Relaxed surfaces of Nb3Bi (P4/nmm)

Miller indices refer to the conventional cell with roughly a = 3.3 Å, c = 14.6 Å. A slab's termination, or an adsorbate's site, needn't be the most stable one. Unless it was free, the lattice is the bulk crystal's, which may come from another functional.

A (001) slab (2 Bi and 6 Nb atoms), relaxed in r2SCAN:
8
Lattice="3.4297 0 0 0 3.4297 0 0 0 26.0728" pbc="T T F"
Bi 2.572 2.572 7.409
Nb 0.857 0.857 9.166
Nb 2.572 2.572 10.646
Nb 0.857 0.857 12.227
Nb 2.572 2.572 13.845
Nb 0.857 0.857 15.427
Nb 2.572 2.572 16.906
Bi 0.857 0.857 18.664

A (111) slab (10 Bi and 30 Nb atoms), relaxed in r2SCAN:
40
Lattice="4.8503 0 0 2.4252 14.8829 0 0 0 26.1911" pbc="T T F"
Bi 4.85 10.041 6.389
Nb 2.425 10.873 7.686
Nb 4.85 12.302 8.187
Bi 4.85 4.525 8.384
Nb 2.425 13.631 8.518
Nb 2.425 0.351 8.859
Nb 4.85 1.709 9.091
Nb 2.425 3.207 9.203
Bi 2.425 8.455 9.3
Nb 4.85 10.055 9.795
Nb 2.425 11.548 10.328
Nb 4.85 13.137 10.764
Nb 2.425 14.772 11.109
Nb 2.425 1.516 11.358
Nb 4.85 3.095 11.477
Bi 2.425 4.736 11.665
Bi 4.85 7.873 11.898
Nb 2.425 9.453 12.241
Nb 4.85 10.98 12.562
Nb 2.425 12.63 12.909
Nb 4.85 14.37 13.282
Nb 4.85 1.137 13.63
Nb 2.425 2.663 13.95
Bi 4.85 4.244 14.293
Bi 2.425 7.381 14.526
Nb 4.85 9.021 14.714
Nb 2.425 10.601 14.833
Nb 4.85 12.228 15.082
Nb 2.425 13.862 15.428
Nb 2.425 0.569 15.863
Nb 4.85 2.062 16.396
Bi 2.425 3.662 16.891
Nb 2.425 8.91 16.988
Nb 4.85 10.408 17.1
Nb 2.425 11.766 17.332
Nb 4.85 13.368 17.673
Bi 4.85 7.592 17.807
Nb 2.425 14.698 18.005
Nb 2.425 1.244 18.506
Bi 4.85 2.076 19.802

A (101) slab (8 Bi and 24 Nb atoms), relaxed in r2SCAN with the first 12 atoms held:
32
Lattice="3.4297 0 0 0 15.0792 0 0 0 28.2297" pbc="T T F"
Bi 0.857 7.046 11.996
Nb 2.572 0.185 12.154
Nb 0.857 10.214 12.736
Bi 2.572 3.353 12.894
Nb 0.857 13.333 13.464
Nb 2.572 8.386 14.07
Nb 0.857 1.233 14.16
Nb 2.572 11.365 14.765
Bi 0.857 6.266 15.335
Nb 2.572 14.484 15.494
Nb 0.857 9.434 16.075
Bi 2.572 2.573 16.234
Nb 2.572 10.618 7.517
Bi 0.857 8.255 8.193
Nb 2.572 12.896 8.255
Bi 2.572 3.667 8.725
Nb 2.572 0.773 9.095
Nb 0.857 11.038 9.589
Nb 0.857 14.064 10.258
Nb 2.572 9.046 10.623
Nb 0.857 2.131 10.712
Nb 2.572 12.138 11.539
Nb 0.857 12.56 16.691
Nb 2.572 7.488 17.517
Nb 0.857 0.573 17.607
Nb 2.572 10.634 17.972
Nb 2.572 13.66 18.641
Nb 0.857 8.846 19.135
Bi 0.857 5.952 19.505
Bi 2.572 1.364 20.037
Nb 0.857 11.802 19.975
Nb 0.857 14.08 20.712

A (110) slab (10 Bi and 30 Nb atoms), relaxed in r2SCAN:
40
Lattice="4.8503 0 0 0 14.684 0 0 0 24.4807" pbc="T T F"
Bi 2.425 4.787 6.404
Bi 0 9.897 6.404
Nb 0 3.689 7.488
Nb 2.425 10.995 7.488
Nb 0 0.819 7.738
Nb 2.425 2.192 7.686
Nb 0 12.492 7.686
Nb 2.425 13.865 7.738
Bi 0 5.708 9.573
Bi 2.425 8.976 9.573
Nb 2.425 4.047 9.727
Nb 0 10.637 9.727
Nb 0 2.479 9.941
Nb 2.425 12.205 9.941
Nb 2.425 0.836 10.035
Nb 0 13.848 10.035
Nb 0 0.891 12.24
Nb 2.425 2.58 12.24
Nb 0 4.142 12.24
Bi 2.425 5.753 12.24
Bi 0 8.932 12.24
Nb 2.425 10.542 12.24
Nb 0 12.104 12.24
Nb 2.425 13.794 12.24
Nb 2.425 0.836 14.445
Nb 0 13.848 14.445
Nb 0 2.479 14.54
Nb 2.425 12.205 14.54
Nb 2.425 4.047 14.753
Nb 0 10.637 14.753
Bi 0 5.708 14.908
Bi 2.425 8.976 14.908
Nb 0 0.819 16.743
Nb 2.425 13.865 16.743
Nb 2.425 2.192 16.795
Nb 0 12.492 16.795
Nb 0 3.689 16.992
Nb 2.425 10.995 16.992
Bi 2.425 4.787 18.076
Bi 0 9.897 18.076

A (102) slab (12 Bi and 36 Nb atoms), relaxed in r2SCAN with the first 14 atoms held:
48
Lattice="3.4297 0 0 0 16.2072 0 0 0 35.1463" pbc="T T F"
Nb 2.572 8.578 14.9
Nb 0.857 13.544 15.327
Nb 0.857 6.418 15.783
Nb 2.572 11.48 16.255
Nb 2.572 4.355 16.712
Nb 0.857 9.321 17.139
Bi 0.857 2.019 17.514
Bi 2.572 14.428 17.632
Nb 2.572 7.126 18.007
Nb 0.857 12.093 18.434
Nb 0.857 4.967 18.891
Nb 2.572 10.029 19.363
Nb 2.572 2.903 19.82
Nb 0.857 7.869 20.247
Nb 2.572 9.478 7.649
Bi 0.857 7.033 7.729
Nb 2.572 11.487 8.901
Nb 0.857 9.371 9.784
Nb 2.572 7.207 10.274
Nb 2.572 14.101 10.291
Bi 2.572 0.82 10.441
Bi 0.857 4.965 11.14
Nb 0.857 12.137 11.135
Nb 2.572 9.981 11.953
Nb 0.857 15.15 12.11
Nb 0.857 7.802 12.646
Nb 2.572 12.96 13.228
Nb 2.572 5.772 13.507
Nb 0.857 10.734 14.115
Bi 0.857 3.495 14.387
Bi 2.572 15.914 14.422
Bi 0.857 0.533 20.724
Bi 2.572 12.952 20.76
Nb 2.572 5.713 21.031
Nb 0.857 10.675 21.639
Nb 0.857 3.487 21.918
Nb 2.572 8.645 22.5
Nb 2.572 1.297 23.036
Nb 0.857 6.467 23.193
Nb 2.572 4.311 24.011
Bi 2.572 11.482 24.006
Bi 0.857 15.627 24.706
Nb 0.857 2.346 24.856
Nb 0.857 9.24 24.872
Nb 2.572 7.076 25.362
Nb 0.857 4.96 26.245
Bi 2.572 9.414 27.417
Nb 0.857 6.969 27.497
